Relaxed structures: Al2S2Se

In Al2S2Se, a fraction x of the Se atoms was replaced by Te. Every composition used one cell of 10 atoms with 2 of these sites, and the atoms and the lattice relaxed.

Al2S2Se (I41md), relaxed in r2SCAN+D4 (our DFT code):
{"group": "I4_1md", "cell": {"a": 6.825, "c": 10.34}, "sites": [["Al", "8b", 0, 0.2251, 0.7499], ["S", "8b", 0, 0.2533, 0.9684], ["Se", "4a", 0, 0, 0.3656]]}

Al2S2Se (I41md), relaxed in revM06 (VASP):
{"group": "I4_1md", "cell": {"a": 6.823, "c": 10.267}, "sites": [["Al", "8b", 0, 0.2253, 0.7496], ["S", "8b", 0, 0.2541, 0.9691], ["Se", "4a", 0, 0, 0.3649]]}

Al4S4TeSe (Imm2), relaxed in r2SCAN (our DFT code):
{"group": "Imm2", "cell": {"a": 6.891, "b": 7.091, "c": 10.306}, "sites": [["Al", "4c", 0.2244, 0, 0.0013], ["Al", "4d", 0, 0.2822, 0.7515], ["S", "4c", 0.245, 0.5, 0.7216], ["S", "4d", 0, 0.2386, 0.9702], ["Se", "2b", 0, 0.5, 0.3684], ["Te", "2a", 0, 0, 0.5968]]}

Al4S4TeSe (Imm2), relaxed in PBEsol (VASP):
{"group": "Imm2", "cell": {"a": 6.834, "b": 7.009, "c": 10.188}, "sites": [["Al", "4c", 0.225, 0, 0.0015], ["Al", "4d", 0, 0.2811, 0.7513], ["S", "4c", 0.249, 0.5, 0.7246], ["S", "4d", 0, 0.2429, 0.973], ["Se", "2b", 0, 0.5, 0.3632], ["Te", "2a", 0, 0, 0.5903]]}

Al4S4TeSe (Imm2), relaxed in LDA (our DFT code):
{"group": "Imm2", "cell": {"a": 6.76, "b": 6.93, "c": 10.06}, "sites": [["Al", "4c", 0.2253, 0, 0.0015], ["Al", "4d", 0, 0.2806, 0.7513], ["S", "4c", 0.2495, 0, 0.2256], ["S", "4d", 0, 0.2445, 0.9741], ["Se", "2b", 0, 0.5, 0.3613], ["Te", "2a", 0, 0, 0.5882]]}

Al4S4TeSe (Imm2), relaxed in r2SCAN+D4 (our DFT code):
{"group": "Imm2", "cell": {"a": 6.852, "b": 7.045, "c": 10.222}, "sites": [["Al", "4c", 0.2246, 0, 0.0012], ["Al", "4d", 0, 0.2819, 0.7515], ["S", "4c", 0.2465, 0.5, 0.7228], ["S", "4d", 0, 0.2402, 0.9715], ["Se", "2b", 0, 0.5, 0.3659], ["Te", "2a", 0, 0, 0.5944]]}

Al4S4TeSe (Imm2), relaxed in revM06 (VASP):
{"group": "Imm2", "cell": {"a": 6.849, "b": 7.037, "c": 10.186}, "sites": [["Al", "4c", 0.2249, 0, 0.0007], ["Al", "4d", 0, 0.2819, 0.7515], ["S", "4c", 0.2457, 0.5, 0.7227], ["S", "4d", 0, 0.2398, 0.9719], ["Se", "2b", 0, 0.5, 0.3655], ["Te", "2a", 0, 0, 0.5951]]}

Al4S4TeSe (Imm2), relaxed in HSE06 (our DFT code):
{"group": "Imm2", "cell": {"a": 6.892, "b": 7.091, "c": 10.33}, "sites": [["Al", "4c", 0.2246, 0, 0.0015], ["Al", "4d", 0, 0.2818, 0.7514], ["S", "4c", 0.2443, 0.5, 0.7213], ["S", "4d", 0, 0.2379, 0.9698], ["Se", "2b", 0, 0.5, 0.3691], ["Te", "2a", 0, 0, 0.5975]]}

Al2S2Te (I41md), relaxed in r2SCAN+D4 (our DFT code):
{"group": "I4_1md", "cell": {"a": 7.066, "c": 10.112}, "sites": [["Al", "8b", 0, 0.2176, 0.753], ["S", "8b", 0, 0.2597, 0.976], ["Te", "4a", 0, 0, 0.3443]]}

Al2S2Te (I41md), relaxed in revM06 (VASP):
{"group": "I4_1md", "cell": {"a": 7.056, "c": 10.112}, "sites": [["Al", "8b", 0, 0.2177, 0.7529], ["S", "8b", 0, 0.26, 0.9756], ["Te", "4a", 0, 0, 0.3453]]}
